Relaxed structures: P41212 TeO2(101) on P63/mmc WSe2(0001)

2 cells of TeO2(101) on 9 of WSe2(0001), with [010] along [11-20]; the film is strained by +3.6% and −4.5% in the plane and −0.4% along its normal. The learned potential PET-MAD placed the film on the substrate, for up to three pairs of terminations. DFT then relaxed up to 6 Å on each side of the interface, with the rest of the substrate held and the rest of the film rigid, and the same atoms of each slab alone.

The strained slab of P41212 TeO2(101) alone (80 O and 40 Te atoms), relaxed in r2SCAN+rVV10:
120
Lattice="9.8979 0 0 -4.949 8.5719 0 0 0 32" pbc="T T F"
O -0.775 8.189 6.632
O 4.174 8.189 6.632
Te -1.469 6.345 6.667
Te 3.48 6.345 6.667
O -2.133 4.342 6.824
O 2.816 4.343 6.824
O -0.285 2.321 7.146
O 4.664 2.321 7.147
Te 0.704 0.745 7.385
Te 5.652 0.744 7.385
O 0.016 5.722 7.632
O 4.965 5.722 7.632
O -2.55 6.905 8.187
O 2.399 6.905 8.187
Te -1.562 3.374 8.343
Te 3.388 3.373 8.344
O 2.282 1.866 8.463
O 7.231 1.866 8.462
O 0.286 0.191 9.149
O 5.235 0.19 9.15
O 1.617 4.295 9.29
O 6.566 4.295 9.29
Te 1.108 6.076 9.402
Te 6.057 6.076 9.402
Te 3.576 0.352 10.542
Te 8.525 0.352 10.542
O -2.193 6.35 10.707
O 2.756 6.35 10.707
O -0.887 2.142 10.79
O 4.061 2.142 10.79
O -0.154 4.666 11.339
O 4.795 4.666 11.339
Te 0.873 3.073 11.535
Te 5.822 3.073 11.535
O -0.155 8.032 11.738
O 4.793 8.032 11.738
O 2.28 0.755 12.195
O 7.229 0.755 12.195
Te -1.603 5.75 12.408
Te 3.345 5.75 12.408
O 2.301 4.162 12.604
O 7.25 4.162 12.604
O 0.298 2.481 13.244
O 5.247 2.481 13.244
O -3.323 6.667 13.235
O 1.626 6.667 13.235
Te -3.896 8.474 13.377
Te 1.053 8.474 13.377
Te -1.397 2.721 14.572
Te 3.552 2.721 14.572
O 2.731 0.182 14.751
O 7.68 0.182 14.751
O -0.905 4.537 14.762
O 4.044 4.537 14.762
O -0.22 7.03 15.36
O 4.729 7.03 15.36
Te 0.884 5.499 15.573
Te 5.833 5.499 15.573
O -0.155 1.887 15.764
O 4.793 1.887 15.764
O 2.28 3.182 16.221
O 7.229 3.182 16.221
Te -1.603 8.177 16.434
Te 3.345 8.177 16.434
O -2.648 6.589 16.63
O 2.301 6.589 16.63
O 1.626 0.522 17.261
O 6.575 0.522 17.261
O 0.298 4.908 17.27
O 5.247 4.908 17.27
Te 1.053 2.329 17.403
Te 6.002 2.329 17.403
Te -1.397 5.147 18.598
Te 3.552 5.147 18.598
O 2.731 2.608 18.777
O 7.68 2.608 18.777
O -0.905 6.963 18.788
O 4.044 6.963 18.788
O -0.22 0.885 19.386
O 4.729 0.885 19.386
Te -4.065 7.925 19.599
Te 0.884 7.925 19.599
O -0.155 4.314 19.79
O 4.793 4.314 19.79
O -2.669 5.609 20.247
O 2.28 5.609 20.247
Te 3.345 2.032 20.461
Te 8.294 2.032 20.461
O 2.296 0.433 20.663
O 7.245 0.433 20.663
O 1.589 2.935 21.231
O 6.538 2.935 21.231
O 0.293 7.312 21.303
O 5.242 7.312 21.303
Te 1.087 4.736 21.468
Te 6.036 4.736 21.468
Te -1.38 7.572 22.584
Te 3.569 7.572 22.584
O 4.073 0.791 22.702
O 9.022 0.791 22.702
O -2.193 4.902 22.854
O 2.756 4.902 22.854
O -0.221 3.219 23.534
O 4.728 3.219 23.534
Te 0.903 1.71 23.662
Te 5.852 1.71 23.662
O -0.088 6.741 23.808
O 4.861 6.741 23.808
O -2.492 7.961 24.355
O 2.457 7.961 24.355
Te -1.764 4.34 24.625
Te 3.185 4.34 24.625
O 2.183 2.767 24.871
O 7.132 2.767 24.871
O 0.306 0.757 25.184
O 5.255 0.757 25.184
Te -3.967 7.314 25.346
Te 0.981 7.314 25.346
O 1.686 5.468 25.38
O 6.635 5.468 25.38
